Relaxed point defects in Hg2SiTe4 (I-4)

Each is one defect in a periodic cell, named by the atoms that it adds and removes. Nearby atoms may have rearranged, and its site needn't be the most stable one. Unless it was free, the lattice is the bulk crystal's, which may come from another functional.

One interstitial Si atom (Hg16Si9Te32, charge +3, atomic moments summing to 0.6 μB), relaxed in r2SCAN:
57
Lattice="-12.2765 0 0 0 -12.2765 0 -6.1383 -6.1383 12.2732" pbc="T T T"
Si -9.251 -9.24 0.022
Si -9.176 -3.052 0.038
Si -2.994 -3.083 0.045
Te -1.635 -7.738 1.405
Te -4.219 -10.86 1.602
Te -10.417 -10.849 1.603
Te -8.087 -7.625 1.614
Te -10.327 -4.671 1.646
Te -4.473 -4.599 1.579
Te -7.991 -1.432 1.573
Te -1.886 -1.443 1.606
Hg -6.303 -9.437 2.755
Hg -12.113 -2.873 2.811
Si -2.966 -6.144 3.12
Hg -12.164 -9.316 3.207
Hg -6.32 -2.907 3.292
Te -13.83 -11.132 4.545
Te -10.677 -13.462 4.595
Te -4.593 -13.383 4.561
Te -7.741 -11.061 4.577
Te -4.679 -7.504 4.619
Te -10.746 -7.303 4.557
Te -7.73 -4.948 4.562
Te -13.749 -4.616 4.725
Hg -9.198 -9.168 6.135
Hg -9.227 -15.351 6.166
Si -12.25 -12.281 6.18
Si -6.176 -12.241 6.181
Hg -15.219 -9.354 6.235
Si -12.301 -6.211 6.205
Si -6.143 -6.041 6.192
Hg -3.233 -15.102 6.328
Te -11.078 -10.651 7.735
Te -7.274 -7.709 7.718
Te -11.114 -4.596 7.746
Te -13.421 -13.857 7.803
Te -7.314 -13.882 7.763
Te -4.957 -10.669 7.76
Te -13.49 -7.757 7.81
Te -4.941 -4.523 7.805
Hg -9.211 -12.271 9.09
Hg -15.353 -12.272 9.155
Hg -9.225 -6.207 9.156
Hg -15.357 -6.142 9.232
Te -7.703 -16.577 10.643
Te -16.906 -14.173 10.645
Te -10.753 -14.162 10.616
Te -13.8 -16.532 10.699
Te -13.799 -10.398 10.684
Te -7.668 -10.403 10.663
Te -10.743 -8.091 10.717
Te -16.898 -8.03 10.7
Hg -12.492 -12.495 12.034
Hg -18.171 -12.084 12.039
Si -9.267 -15.411 12.229
Hg -12.253 -6.154 12.163
Hg -6.132 -6.121 12.18

Te in place of one Si atom (Hg16Si7Te33, charge +2), relaxed in r2SCAN:
56
Lattice="-12.2765 0 0 0 -12.2765 0 -6.1383 -6.1383 12.2732" pbc="T T T"
Si -3.044 -9.162 0.039
Si -9.192 -3.061 0.016
Hg -12.306 -5.984 0.122
Hg -5.771 -0.301 0.24
Te -10.325 -10.759 1.535
Te -8.031 -7.533 1.525
Te -1.88 -1.46 1.541
Te -1.917 -7.553 1.644
Te -4.246 -4.647 1.59
Te -7.971 -1.453 1.592
Te -4.246 -10.704 1.691
Te -10.333 -4.625 1.678
Hg -12.214 -9.123 2.885
Hg -6.256 -9.14 3.027
Hg -12.358 -3.103 2.964
Hg -6.082 -3.061 3.08
Te -10.588 -13.519 4.314
Te -13.893 -11 4.296
Te -10.713 -7.361 4.549
Te -4.623 -7.302 4.515
Te -7.69 -4.965 4.488
Te -7.664 -11.09 4.56
Te -13.848 -4.883 4.597
Te -4.513 -13.534 4.656
Hg -3.072 -9.18 5.997
Hg -9.153 -3.082 6.026
Hg -9.139 -9.19 6.1
Si -6.186 -6.171 6.141
Si -12.258 -6.132 6.126
Te -12.314 -12.373 6.175
Si -6.102 -12.282 6.178
Hg -15.384 -15.424 6.303
Te -7.361 -13.864 7.728
Te -4.837 -10.703 7.707
Te -13.46 -7.752 7.691
Te -11.021 -4.549 7.675
Te -7.298 -7.78 7.756
Te -5.09 -4.579 7.767
Te -10.996 -10.545 7.88
Te -13.701 -14.46 8.468
Hg -15.472 -6.261 8.948
Hg -9.169 -6.135 9.1
Hg -9.157 -12.276 9.241
Hg -15.482 -12.383 9.292
Te -13.986 -16.403 10.512
Te -10.711 -8.07 10.585
Te -7.7 -16.549 10.698
Te -10.753 -14.135 10.708
Te -13.851 -10.42 10.656
Te -7.589 -10.387 10.685
Te -16.897 -7.989 10.715
Te -17.184 -14.065 10.786
Hg -6.116 -18.363 12.223
Si -15.466 -15.175 12.227
Hg -12.243 -12.204 12.191
Si -9.173 -9.234 12.257

Hg in place of one Te atom (Hg17Si8Te31, charge +4), relaxed in r2SCAN:
56
Lattice="-12.2765 0 0 0 -12.2765 0 -6.1383 -6.1383 12.2732" pbc="T T T"
Si -9.116 -9.263 0.02
Si -3.092 -3.091 0.028
Si -3.137 -9.208 0.051
Si -9.184 -3.055 0.061
Te -10.232 -10.984 1.599
Te -4.329 -10.814 1.592
Te -8.029 -7.621 1.608
Te -1.969 -7.511 1.61
Te -4.191 -4.781 1.599
Te -1.894 -1.504 1.585
Te -7.968 -1.442 1.621
Te -10.343 -4.648 1.675
Hg -12.227 -9.232 2.007
Hg -6.397 -3.5 2.632
Hg -6.153 -9.188 3.003
Hg -12.287 -3.08 3.001
Te -4.629 -7.281 4.547
Te -10.919 -13.387 4.563
Te -2.335 -11.435 4.611
Te -7.641 -11.099 4.641
Te -13.756 -4.976 4.586
Te -7.789 -4.911 4.656
Te -4.329 -13.36 4.772
Te -10.879 -7.729 4.756
Hg -8.533 -8.848 5.968
Hg -9.294 -15.169 6.089
Si -12.687 -12.336 6.054
Hg -11.872 -9.993 6.076
Si -6.078 -6.01 6.184
Hg -15.062 -15.44 6.332
Si -6.031 -12.123 6.323
Hg -3.308 -8.991 6.34
Si -12.242 -6.133 6.253
Te -7.222 -13.9 7.691
Te -13.438 -7.769 7.821
Te -11.046 -4.507 7.752
Te -4.823 -4.492 7.772
Te -7.18 -7.507 7.923
Te -13.401 -13.783 7.962
Te -4.971 -10.582 7.983
Hg -15.396 -12.276 9.321
Hg -15.336 -6.112 9.289
Hg -9.286 -6.091 9.279
Hg -8.749 -12.579 9.658
Te -10.786 -14.16 10.646
Te -10.769 -8.094 10.627
Te -13.699 -16.536 10.664
Te -16.9 -14.22 10.743
Te -13.776 -10.387 10.719
Te -7.591 -10.333 10.715
Te -16.858 -8.004 10.715
Te -7.675 -16.514 10.751
Hg -12.328 -12.323 12.214
Hg -18.257 -12.197 12.222
Hg -12.218 -6.194 12.163
Hg -6.202 -6.213 12.183

Hg in place of one Te atom (Hg17Si8Te31, charge -2), relaxed in r2SCAN:
56
Lattice="-12.2765 0 0 0 -12.2765 0 -6.1383 -6.1383 12.2732" pbc="T T T"
Si -9.178 -9.259 0.046
Si -9.144 -3.063 0.002
Si -3.006 -3.082 0.042
Si -3.111 -9.253 0.075
Hg -12.266 -6.16 0.074
Te -10.391 -10.839 1.632
Te -7.941 -7.683 1.594
Te -1.88 -7.677 1.634
Te -10.285 -4.664 1.62
Te -4.252 -4.665 1.608
Te -7.977 -1.465 1.576
Te -1.828 -1.484 1.609
Te -4.29 -10.857 1.661
Hg -12.215 -3.104 3.016
Hg -6.167 -3.107 3.021
Hg -12.285 -9.27 3.109
Hg -6.219 -9.359 3.16
Te -10.778 -7.161 4.294
Te -14.028 -11.118 4.384
Te -4.635 -13.489 4.53
Te -4.644 -7.319 4.539
Te -13.887 -4.908 4.512
Te -10.861 -13.454 4.613
Te -7.69 -4.904 4.641
Te -7.787 -11.041 4.745
Hg -3.071 -9.192 6.026
Si -12.274 -6.133 6.031
Hg -3.109 -3.053 6.036
Si -12.543 -12.24 6.135
Hg -9.171 -15.195 6.162
Si -6.168 -12.308 6.17
Si -6.072 -6.069 6.214
Hg -9.539 -8.734 6.565
Hg -11.059 -10.753 7.383
Te -13.364 -7.821 7.633
Te -13.566 -13.937 7.731
Te -4.911 -10.702 7.704
Te -11.083 -4.583 7.67
Te -7.28 -13.849 7.825
Te -7.137 -7.652 7.838
Te -4.855 -4.501 7.767
Hg -9.37 -11.99 9.076
Hg -15.246 -6.189 9.074
Hg -9.193 -6.153 9.109
Hg -15.396 -12.333 9.165
Te -16.82 -8.008 10.65
Te -13.764 -16.567 10.692
Te -7.693 -16.569 10.733
Te -10.647 -14.155 10.679
Te -13.765 -10.476 10.671
Te -10.7 -8.061 10.66
Te -16.904 -14.171 10.762
Te -7.549 -10.398 10.8
Hg -12.205 -12.356 12.184
Hg -18.375 -6.155 12.199
Hg -12.198 -6.174 12.207

Hg in place of one Te atom (Hg17Si8Te31, charge +1, atomic moments summing to 0.6 μB), loosely relaxed in r2SCAN:
56
Lattice="-12.2765 0 0 0 -12.2765 0 -6.1383 -6.1383 12.2732" pbc="T T T"
Si -9.22 -9.21 0.021
Si -3.107 -9.219 0.027
Hg -12.207 -6.127 0.046
Si -9.169 -3.065 0.006
Si -3.104 -3.054 0.037
Te -10.382 -10.819 1.617
Te -4.312 -10.826 1.581
Te -8.017 -7.608 1.581
Te -1.891 -7.617 1.587
Te -4.264 -4.671 1.615
Te -10.344 -4.637 1.633
Te -7.996 -1.465 1.584
Te -1.878 -1.456 1.573
Hg -12.314 -9.266 2.974
Hg -6.171 -9.221 3.008
Hg -12.296 -3.069 2.988
Hg -6.177 -3.091 3.006
Te -4.645 -13.475 4.539
Te -13.941 -11.055 4.506
Te -4.642 -7.31 4.541
Te -13.825 -4.952 4.535
Te -10.84 -13.406 4.564
Te -7.739 -11.046 4.589
Te -10.763 -7.393 4.556
Te -7.708 -4.926 4.588
Hg -3.078 -3.056 6.047
Hg -9.317 -3.037 6.009
Hg -3.116 -9.158 6.07
Si -12.467 -12.281 6.153
Si -6.156 -12.255 6.159
Hg -8.98 -8.981 6.151
Si -12.277 -6.156 6.155
Si -6.106 -6.071 6.189
Hg -10.909 -10.605 7.472
Te -7.405 -13.864 7.682
Te -4.966 -10.669 7.724
Te -13.404 -7.838 7.717
Te -11.102 -4.54 7.715
Te -13.524 -13.875 7.789
Te -4.843 -4.536 7.751
Te -7.237 -7.63 7.856
Hg -15.433 -12.292 9.16
Hg -15.283 -6.182 9.175
Hg -9.273 -6.116 9.162
Hg -8.908 -12.41 9.527
Te -13.795 -10.429 10.635
Te -10.772 -8.074 10.618
Te -13.796 -16.528 10.684
Te -7.7 -16.541 10.692
Te -16.943 -14.151 10.704
Te -10.796 -14.124 10.654
Te -7.603 -10.315 10.727
Te -16.866 -7.994 10.688
Hg -12.3 -12.238 12.246
Hg -12.274 -6.183 12.159
Hg -6.121 -6.109 12.212

Hg in place of one Te atom (Hg17Si8Te31, charge -1, atomic moments summing to 0.6 μB), relaxed in r2SCAN:
56
Lattice="-12.2765 0 0 0 -12.2765 0 -6.1383 -6.1383 12.2732" pbc="T T T"
Si -9.195 -9.233 0.033
Si -3.096 -9.202 0.025
Si -9.161 -3.073 0.018
Hg -12.222 -6.16 0.067
Si -3.047 -3.058 0.066
Te -10.39 -10.823 1.625
Te -4.286 -10.809 1.599
Te -7.973 -7.642 1.581
Te -1.88 -7.633 1.609
Te -4.264 -4.671 1.617
Te -7.985 -1.469 1.586
Te -1.863 -1.463 1.632
Te -10.302 -4.655 1.651
Hg -12.329 -9.277 3.047
Hg -12.25 -3.09 3.019
Hg -6.186 -3.125 3.024
Hg -6.179 -9.274 3.084
Te -14.065 -11.09 4.378
Te -4.64 -13.515 4.536
Te -10.757 -7.355 4.487
Te -13.841 -4.966 4.514
Te -10.873 -13.429 4.58
Te -7.726 -11.08 4.615
Te -4.653 -7.308 4.555
Te -7.728 -4.909 4.638
Hg -3.081 -9.18 6.046
Hg -3.099 -3.103 6.033
Hg -9.219 -15.201 6.123
Si -12.553 -12.196 6.096
Si -12.272 -6.168 6.108
Si -6.152 -12.308 6.171
Si -6.12 -6.09 6.215
Hg -9.198 -9.076 6.327
Hg -10.963 -10.886 7.463
Te -13.567 -13.905 7.696
Te -4.936 -10.687 7.708
Te -13.399 -7.826 7.689
Te -11.1 -4.564 7.691
Te -7.33 -13.823 7.805
Te -4.862 -4.544 7.765
Te -7.212 -7.653 7.866
Hg -15.395 -12.322 9.14
Hg -9.189 -11.933 9.207
Hg -15.252 -6.173 9.154
Hg -9.241 -6.125 9.151
Te -10.643 -14.08 10.628
Te -7.682 -16.554 10.711
Te -13.758 -16.53 10.691
Te -16.915 -14.162 10.729
Te -13.789 -10.459 10.667
Te -10.733 -8.057 10.668
Te -16.836 -7.993 10.681
Te -7.506 -10.322 10.854
Hg -12.232 -12.328 12.187
Hg -12.238 -6.166 12.208
Hg -6.13 -6.142 12.229

Si in place of one Te atom (Hg16Si9Te31, charge -1, atomic moments summing to 0.5 μB), loosely relaxed in r2SCAN:
56
Lattice="-12.2765 0 0 0 -12.2765 0 -6.1383 -6.1383 12.2732" pbc="T T T"
Si -9.196 -9.228 0.029
Si -3.07 -9.222 0.039
Si -9.187 -3.068 0.028
Si -3.038 -3.092 0.024
Te -10.392 -10.812 1.623
Te -4.248 -10.823 1.631
Te -7.974 -7.644 1.587
Te -1.856 -7.631 1.593
Te -10.373 -4.665 1.613
Te -4.252 -4.66 1.63
Te -7.987 -1.466 1.589
Te -1.847 -1.5 1.599
Hg -6.127 -3.058 3.032
Hg -6.151 -9.26 3.07
Hg -12.266 -9.198 3.06
Hg -12.246 -3.071 3.062
Te -13.845 -11.073 4.516
Te -10.696 -7.268 4.48
Te -4.607 -13.461 4.592
Te -10.761 -13.441 4.601
Te -7.722 -11.031 4.619
Te -4.605 -7.33 4.559
Te -13.836 -4.93 4.573
Te -7.677 -4.901 4.583
Hg -15.315 -15.304 6.114
Hg -9.176 -15.274 6.125
Hg -3.061 -9.206 6.071
Si -12.247 -6.155 6.129
Si -6.176 -12.27 6.19
Si -12.281 -12.156 6.219
Si -6.132 -6.129 6.182
Hg -9.49 -9.231 6.268
Si -11.025 -10.706 7.561
Te -4.931 -10.679 7.734
Te -13.379 -7.815 7.718
Te -7.341 -7.743 7.712
Te -11.072 -4.558 7.714
Te -4.889 -4.568 7.746
Te -13.442 -13.833 7.764
Te -7.372 -13.799 7.827
Hg -9.54 -12.136 8.933
Hg -15.302 -6.22 9.141
Hg -9.203 -6.16 9.134
Hg -15.358 -12.29 9.156
Te -13.802 -16.566 10.679
Te -7.672 -16.563 10.698
Te -10.726 -14.165 10.691
Te -16.892 -14.148 10.709
Te -7.717 -10.464 10.674
Te -13.784 -10.43 10.699
Te -16.892 -8.032 10.685
Te -10.738 -8.033 10.684
Hg -12.22 -12.297 12.221
Hg -6.147 -12.246 12.215
Hg -12.233 -6.133 12.213
Hg -6.119 -6.136 12.228

Si in place of one Hg atom (Hg31Si17Te64, charge +2), relaxed in r2SCAN:
112
Lattice="0 -12.2765 -12.2732 -12.2765 0 -12.2732 12.2765 0 -12.2732" pbc="T T T"
Si -0.001 -9.21 -33.746
Te -1.429 -10.893 -32.389
Si 0.088 -12.251 -30.726
Hg 3.19 -9.364 -30.657
Te -4.923 -10.69 -29.087
Te 1.208 -10.673 -29.09
Te -1.211 -7.746 -29.094
Hg -3.039 -12.266 -27.618
Hg 3.106 -12.268 -27.625
Hg 3.047 -6.151 -27.618
Te -1.511 -10.392 -26.134
Te 4.64 -10.377 -26.135
Te -4.637 -8.046 -26.138
Te 1.517 -8.031 -26.139
Te -1.52 -4.283 -26.139
Te -7.775 -10.437 -25.975
Hg 0.007 -12.274 -24.6
Hg -0.009 -6.158 -24.604
Hg 6.114 -6.127 -24.553
Si -3.067 -9.208 -24.518
Si 3.069 -9.214 -24.518
Si -3.081 -3.118 -24.517
Si 3.081 -3.092 -24.488
Si 9.259 -9.314 -24.42
Te -4.272 -4.716 -22.952
Te 7.988 -10.864 -22.896
Te -4.248 -10.804 -22.939
Te 1.874 -10.806 -22.947
Te -7.991 -7.556 -22.891
Te -1.877 -7.613 -22.941
Te 4.242 -7.617 -22.93
Te 1.88 -4.706 -22.947
Te -1.906 -1.549 -22.895
Te -10.609 -10.661 -22.804
Hg -6.097 -9.183 -21.537
Hg 0.004 -9.207 -21.532
Hg 6.102 -9.235 -21.537
Hg 0.027 -3.129 -21.511
Hg 6.144 -3.072 -21.41
Te -10.845 -7.531 -20.114
Te -7.628 -11.113 -20.035
Te -1.536 -11.077 -19.982
Te 4.581 -11.092 -19.975
Te -4.575 -7.332 -19.972
Te 1.544 -7.346 -19.979
Te 7.631 -7.311 -20.029
Te -1.538 -4.981 -19.986
Te -7.685 -4.943 -19.998
Te 4.555 -4.942 -19.977
Te -4.584 -1.206 -19.992
Te 1.592 -1.22 -20.039
Hg -3.075 -9.227 -18.455
Hg 3.072 -9.209 -18.453
Si 12.193 -6.171 -18.451
Hg -3.12 -3.14 -18.514
Si -0.002 -12.267 -18.361
Hg 9.09 -9.071 -18.386
Si 0.006 -6.158 -18.359
Si -6.145 -6.142 -18.385
Si 6.111 -6.137 -18.372
Hg 3.056 -3.073 -18.411
Hg 9.215 -3.088 -18.409
Si -6.127 -0.003 -18.385
Si 6.167 -0.008 -18.374
Te -11.047 -4.633 -16.942
Te -1.232 -1.508 -16.948
Te -4.936 -10.687 -16.782
Te 1.181 -10.664 -16.782
Te -1.185 -7.762 -16.789
Te -7.355 -7.73 -16.82
Te 4.93 -7.734 -16.788
Te -4.964 -4.556 -16.783
Te 7.321 -4.554 -16.798
Te 1.151 -4.524 -16.784
Te -7.315 -1.588 -16.791
Te 4.947 -1.588 -16.807
Hg 3.068 -12.259 -15.439
Hg -3.062 -6.163 -15.437
Hg 3.071 -6.094 -15.426
Hg 9.174 -6.149 -15.351
Te -7.668 -4.278 -13.86
Te -1.567 -4.253 -13.854
Te 4.609 -4.25 -13.855
Te -4.607 -1.865 -13.865
Te 1.526 -1.86 -13.866
Te 7.672 -1.893 -13.855
Te -1.511 -10.438 -13.834
Te 1.515 -7.991 -13.839
Te -10.707 -1.888 -13.85
Te -4.499 -7.988 -13.703
Hg 0.202 -5.929 -12.462
Hg 12.074 -0.221 -12.45
Hg 6.128 -6.145 -12.365
Hg 6.143 -0.01 -12.364
Hg -6.121 -0.031 -12.279
Si -3.08 -3.05 -12.218
Si 3.086 -3.026 -12.242
Si 3.02 -9.109 -12.146
Te -4.265 -4.651 -10.657
Te -1.885 -1.436 -10.668
Te 4.269 -1.426 -10.668
Te 1.902 -4.592 -10.63
Te -8.013 -1.494 -10.644
Te -1.669 -7.759 -10.529
Hg 6.143 -3.069 -9.342
Hg -0.024 -3.013 -9.239
Te -1.587 -4.925 -7.765
Te -4.548 -1.204 -7.699
Te 1.543 -1.167 -7.715
Hg 3.12 -3.016 -6.247
Te -1.154 -1.62 -4.518
Hg -3.067 -0.047 -3.155

One Te vacancy (Hg16Si8Te31, charge +2), relaxed in r2SCAN+rVV10:
55
Lattice="-12.1837 0 0 0 -12.1837 0 -6.0919 -6.0919 12.0893" pbc="T T T"
Si -9.129 -9.138 0.029
Si -9.097 -3.045 0.009
Si -3.068 -9.157 0.062
Si -3.085 -3.019 0.067
Te -10.252 -10.793 1.61
Te -4.238 -10.771 1.631
Te -7.966 -7.528 1.597
Te -1.9 -7.507 1.601
Te -10.224 -4.661 1.624
Te -4.198 -4.661 1.647
Te -7.941 -1.438 1.584
Te -1.875 -1.404 1.599
Hg -12.166 -9.167 2.753
Hg -12.249 -3.157 2.803
Hg -6.13 -9.171 2.947
Hg -6.106 -3.06 2.955
Te -10.699 -13.363 4.42
Te -10.739 -7.242 4.4
Te -4.572 -13.323 4.464
Te -7.736 -11.018 4.501
Te -13.829 -10.856 4.471
Te -4.584 -7.259 4.456
Te -13.762 -4.896 4.489
Te -7.649 -4.894 4.493
Si -12.587 -12.526 5.72
Hg -8.771 -8.708 5.68
Hg -9.214 -3.066 5.994
Hg -3.131 -3.045 5.972
Si -6.113 -12.161 6.09
Hg -3.156 -9.006 6.136
Si -12.205 -6.09 6.094
Si -6.048 -6.02 6.097
Te -7.264 -13.842 7.599
Te -13.362 -13.759 7.698
Te -4.971 -10.569 7.683
Te -13.26 -7.794 7.658
Te -7.208 -7.605 7.712
Te -11.028 -4.494 7.661
Te -4.818 -4.517 7.711
Hg -15.117 -6.159 9.031
Hg -15.312 -12.174 9.059
Hg -9.191 -6.095 9.06
Hg -8.708 -12.447 9.531
Te -13.653 -16.371 10.506
Te -7.614 -16.409 10.537
Te -16.817 -14.079 10.524
Te -10.724 -14.048 10.531
Te -13.659 -10.338 10.474
Te -16.755 -7.952 10.508
Te -10.727 -8.007 10.487
Te -7.53 -10.206 10.566
Hg -12.168 -6.092 12.008
Hg -6.069 -6.08 12.025
Hg -18.207 -12.168 12.083
Hg -12.183 -12.135 12.081

One Te vacancy (Hg16Si8Te31, charge -2), loosely relaxed in r2SCAN+rVV10:
55
Lattice="-12.1837 0 0 0 -12.1837 0 -6.0919 -6.0919 12.0893" pbc="T T T"
Si -9.102 -9.121 0.002
Si -3.019 -3.024 0.043
Te -4.241 -10.617 1.549
Te -10.288 -10.692 1.604
Te -7.91 -7.533 1.563
Te -1.778 -7.48 1.58
Te -10.196 -4.616 1.604
Te -4.208 -4.641 1.61
Te -7.902 -1.395 1.573
Te -1.86 -1.435 1.631
Hg -12.17 -3.101 2.945
Hg -6.141 -3.098 2.984
Hg -6.213 -9.221 3.119
Hg -12.149 -9.059 3.078
Te -13.944 -10.983 4.233
Te -4.534 -13.404 4.438
Te -10.73 -13.337 4.408
Te -4.597 -7.225 4.437
Te -13.606 -5.062 4.471
Te -7.711 -4.909 4.526
Te -7.753 -11.01 4.589
Te -10.423 -7.858 5.035
Si -12.286 -11.932 5.901
Hg -3.036 -9.093 5.914
Hg -9.096 -15.066 6
Si -6.104 -12.217 6.033
Hg -15.092 -3.04 5.952
Si -12.064 -6.233 6.119
Si -6.088 -6.076 6.125
Hg -10.619 -10.231 6.816
Te -13.26 -13.641 7.546
Te -4.897 -10.579 7.568
Te -7.208 -7.709 7.619
Te -10.98 -4.503 7.615
Te -4.808 -4.449 7.59
Te -7.273 -13.691 7.705
Te -13.363 -7.757 7.683
Hg -9.269 -11.618 8.714
Hg -15.222 -12.185 8.927
Hg -9.068 -6.114 8.911
Hg -15.203 -6.073 9.044
Te -10.494 -13.881 10.377
Te -7.574 -16.403 10.513
Te -13.613 -16.339 10.469
Te -16.762 -14.03 10.483
Te -13.629 -10.331 10.469
Te -10.649 -7.965 10.477
Te -16.756 -7.94 10.506
Te -7.493 -10.221 10.59
Hg -12.12 -12.236 11.978
Hg -18.19 -12.128 12.026
Hg -12.112 -6.058 11.995
Hg -18.26 -18.248 12.063
Si -9.103 -15.135 12.068
Si -15.147 -9.1 12.088

One Te vacancy (Hg16Si8Te31, charge +1, atomic moments summing to 0.5 μB), relaxed in r2SCAN+rVV10:
55
Lattice="-12.1837 0 0 0 -12.1837 0 -6.0919 -6.0919 12.0893" pbc="T T T"
Si -3.079 -9.161 0.037
Si -9.149 -9.143 0.026
Si -9.117 -3.049 0.015
Si -3.087 -3.023 0.051
Te -10.291 -10.763 1.623
Te -4.243 -10.774 1.61
Te -7.972 -7.533 1.589
Te -1.888 -7.535 1.576
Te -4.206 -4.661 1.634
Te -10.271 -4.641 1.626
Te -7.956 -1.448 1.595
Te -1.871 -1.428 1.592
Hg -12.277 -9.253 2.892
Hg -6.12 -9.166 2.937
Hg -12.223 -3.089 2.944
Hg -6.116 -3.074 2.96
Te -10.721 -13.337 4.443
Te -10.766 -7.269 4.389
Te -4.575 -13.352 4.467
Te -13.832 -11.009 4.477
Te -7.711 -11.024 4.479
Te -4.582 -7.267 4.457
Te -13.785 -4.918 4.475
Te -7.663 -4.909 4.499
Hg -8.8 -8.743 5.663
Hg -9.215 -3.002 5.931
Hg -3.056 -15.194 6.018
Hg -3.059 -9.081 6.008
Si -12.225 -12.124 6.079
Si -6.092 -12.148 6.088
Si -12.213 -6.086 6.083
Si -6.061 -6.048 6.093
Te -7.254 -13.828 7.592
Te -13.276 -7.778 7.646
Te -11.027 -4.477 7.626
Te -13.355 -13.757 7.661
Te -4.939 -10.548 7.659
Te -7.236 -7.634 7.701
Te -4.831 -4.524 7.682
Hg -15.282 -12.212 8.988
Hg -15.141 -6.156 9.016
Hg -9.215 -6.091 9.029
Hg -8.728 -12.451 9.513
Te -13.668 -16.388 10.51
Te -7.623 -16.422 10.517
Te -16.815 -14.071 10.512
Te -10.749 -14.06 10.505
Te -13.688 -10.342 10.477
Te -7.535 -10.215 10.549
Te -16.768 -7.951 10.509
Te -10.734 -8.009 10.476
Hg -12.198 -6.116 12.012
Hg -6.075 -6.076 12.038
Hg -18.213 -12.179 12.083
Hg -12.195 -12.139 12.07

One Te vacancy (Hg16Si8Te31, charge -1, atomic moments summing to 0.6 μB), relaxed in r2SCAN+rVV10:
55
Lattice="-12.1837 0 0 0 -12.1837 0 -6.0919 -6.0919 12.0893" pbc="T T T"
Si -9.11 -9.1 -0.001
Si -3.055 -3.005 0.036
Te -10.28 -10.698 1.588
Te -4.228 -10.616 1.578
Te -7.928 -7.514 1.57
Te -1.778 -7.473 1.597
Te -10.219 -4.623 1.588
Te -4.205 -4.636 1.61
Te -7.914 -1.396 1.573
Te -1.86 -1.417 1.607
Hg -12.207 -3.116 2.902
Hg -12.106 -9.043 3.028
Hg -6.133 -3.078 2.978
Hg -6.215 -9.199 3.099
Te -13.84 -10.97 4.334
Te -10.704 -13.37 4.388
Te -4.51 -13.395 4.449
Te -4.586 -7.23 4.433
Te -13.611 -5.037 4.485
Te -7.697 -4.917 4.498
Te -7.752 -11 4.574
Te -10.423 -7.84 5.022
Si -12.215 -12.045 5.935
Hg -3.047 -9.076 5.944
Hg -9.116 -15.13 5.982
Si -6.101 -12.2 6.013
Hg -15.097 -3.039 5.983
Si -12.069 -6.227 6.122
Si -6.091 -6.081 6.108
Hg -10.484 -10.251 6.771
Te -13.243 -13.658 7.61
Te -4.905 -10.58 7.571
Te -7.222 -7.711 7.61
Te -10.976 -4.5 7.619
Te -4.831 -4.451 7.594
Te -7.301 -13.697 7.668
Te -13.367 -7.74 7.694
Hg -9.214 -11.753 8.756
Hg -15.23 -12.165 8.948
Hg -9.068 -6.114 8.917
Hg -15.214 -6.067 9.058
Te -10.542 -13.898 10.406
Te -7.581 -16.385 10.505
Te -13.629 -16.336 10.473
Te -16.773 -14.025 10.473
Te -13.631 -10.314 10.465
Te -7.547 -10.215 10.545
Te -16.78 -7.942 10.501
Te -10.679 -7.942 10.472
Hg -12.121 -18.222 12.013
Hg -6.078 -18.227 12.042
Hg -12.143 -12.205 11.999
Hg -18.214 -12.124 12.011
Si -9.096 -15.133 12.083
Si -15.162 -9.097 12.081

One Hg vacancy (Hg15Si8Te32, charge -2), relaxed in r2SCAN+rVV10:
55
Lattice="-12.1837 0 0 0 -12.1837 0 -6.0919 -6.0919 12.0893" pbc="T T T"
Si -9.128 -9.161 0.091
Si -3.057 -3.027 0.077
Te -1.836 -1.372 1.446
Te -10.294 -10.808 1.535
Te -4.207 -10.734 1.582
Te -7.936 -7.508 1.6
Te -1.88 -7.547 1.577
Te -4.223 -4.675 1.627
Te -10.29 -4.646 1.613
Te -7.952 -1.46 1.553
Hg -12.139 -9.205 2.809
Hg -12.279 -3.02 2.811
Hg -6.116 -9.185 2.927
Hg -6.092 -3.033 2.935
Te -10.677 -13.395 4.45
Te -4.534 -13.334 4.458
Te -13.731 -10.98 4.462
Te -7.673 -11.032 4.463
Te -10.68 -7.271 4.453
Te -4.571 -7.298 4.483
Te -13.728 -4.913 4.459
Te -7.644 -4.9 4.482
Hg -9.138 -15.2 6.013
Hg -15.207 -9.122 6.028
Hg -9.12 -9.097 5.959
Hg -3.04 -3.034 5.969
Si -12.186 -12.183 6.06
Si -6.093 -12.182 6.088
Si -12.186 -6.086 6.085
Si -6.096 -6.093 6.09
Te -10.973 -10.602 7.616
Te -4.864 -4.525 7.641
Te -13.365 -13.775 7.652
Te -7.231 -13.819 7.684
Te -4.927 -10.567 7.665
Te -13.352 -7.672 7.69
Te -7.294 -7.673 7.671
Te -10.979 -4.511 7.656
Hg -15.246 -12.172 9.042
Hg -9.148 -12.241 9.025
Hg -15.328 -6.222 9.161
Hg -9.069 -6.001 9.165
Te -13.714 -16.403 10.505
Te -16.761 -14.056 10.541
Te -10.737 -14.063 10.511
Te -13.665 -10.307 10.512
Te -7.642 -10.335 10.525
Te -10.687 -7.976 10.495
Te -7.469 -16.472 10.666
Te -16.925 -7.896 10.687
Si -9.103 -15.246 12.047
Hg -12.171 -12.163 12.045
Hg -6.081 -12.165 12.04
Hg -12.17 -6.076 12.002
Si -15.276 -9.127 12.056
